Relaxed crystal structures

Fe4CoSb4 (I4/m), relaxed in r2SCAN:
{"group": "I4/m", "cell": {"a": 9.306, "c": 3.921}, "sites": [["Co", "2a", 0, 0, 0], ["Fe", "8h", 0.337, 0.4168, 0], ["Sb", "8h", 0.0812, 0.2764, 0]]}

MnFe4CoSb4 (I-4), relaxed in r2SCAN:
{"group": "I-4", "cell": {"a": 9.666, "c": 4.023}, "sites": [["Co", "2a", 0, 0, 0], ["Mn", "2c", 0, 0.5, 0.25], ["Fe", "8g", 0.3403, 0.4252, -0.0011], ["Sb", "8g", 0.0984, 0.2612, 0.9916]]}

Co9S4 (I4/m), relaxed in r2SCAN:
{"group": "I4/m", "cell": {"a": 9.705, "c": 3.558}, "sites": [["Co", "2a", 0, 0, 0], ["Co", "8h", 0.1619, 0.058, 0.5], ["Co", "8h", 0.1141, 0.2386, 0], ["S", "8h", 0.312, 0.1083, 0]]}

Mn4Co5Sb4 (I4/m), relaxed in r2SCAN:
{"group": "I4/m", "cell": {"a": 12.255, "c": 3.024}, "sites": [["Co", "2a", 0, 0, 0], ["Co", "8h", 0.1471, 0.0464, 0.5], ["Mn", "8h", 0.1154, 0.2152, 0], ["Sb", "8h", 0.3147, 0.0934, 0]]}

CoTe (R3m), relaxed in r2SCAN:
{"group": "R3m", "cell": {"a": 10.504, "c": 3.61}, "sites": [["Co", "9b", 0.9215, 0.0785, 0.476], ["Te", "9b", 0.1148, 0.8852, -0.0065]]}

Fe4CoAs2Se2 (Cm), relaxed in r2SCAN:
{"group": "Cm", "cell": {"a": 12.463, "b": 3.795, "c": 8.78, "beta": 134.99}, "sites": [["Co", "2a", 0, 0, 0], ["Fe", "2a", 0.6043, 0, 0.9426], ["Fe", "2a", 0.6761, 0, 0.2819], ["Fe", "2a", 0.4069, 0, 0.0884], ["Fe", "2a", 0.3347, 0, 0.7407], ["As", "2a", 0.2727, 0, 0.2152], ["As", "2a", 0.0705, 0, 0.3421], ["Se", "2a", 0.7333, 0, 0.8118], ["Se", "2a", 0.9355, 0, 0.6619]]}

Mn4CoBi4 (C2/m), relaxed in r2SCAN:
{"group": "C2/m", "cell": {"a": 13.726, "b": 4.142, "c": 8.811, "beta": 127.99}, "sites": [["Mn", "4i", 0.3187, 0, 0.6677], ["Mn", "4i", 0.4224, 0, 0.0616], ["Co", "2a", 0, 0, 0], ["Bi", "4i", 0.0467, 0, 0.3552], ["Bi", "4i", 0.2548, 0, 0.19]]}

NaMn4CoBi4 (C2/m), relaxed in r2SCAN:
{"group": "C2/m", "cell": {"a": 14.28, "b": 4.127, "c": 10.098, "beta": 130.2}, "sites": [["Na", "2a", 0, 0, 0], ["Mn", "4i", 0.0678, 0, 0.4269], ["Mn", "4i", 0.1895, 0, 0.7856], ["Co", "2d", 0, 0.5, 0.5], ["Bi", "4i", 0.2529, 0, 0.3503], ["Bi", "4i", 0.4177, 0, 0.1556]]}

Fe4CoSb2Te2 (Cm), relaxed in r2SCAN:
{"group": "Cm", "cell": {"a": 13.31, "b": 3.99, "c": 9.394, "beta": 135.01}, "sites": [["Co", "2a", 0, 0, 0], ["Fe", "2a", 0.5881, 0, 0.9339], ["Fe", "2a", 0.6623, 0, 0.252], ["Fe", "2a", 0.4175, 0, 0.0838], ["Fe", "2a", 0.3432, 0, 0.7619], ["Sb", "2a", 0.2786, 0, 0.2081], ["Sb", "2a", 0.0777, 0, 0.3549], ["Te", "2a", 0.7282, 0, 0.8137], ["Te", "2a", 0.9215, 0, 0.6445]]}
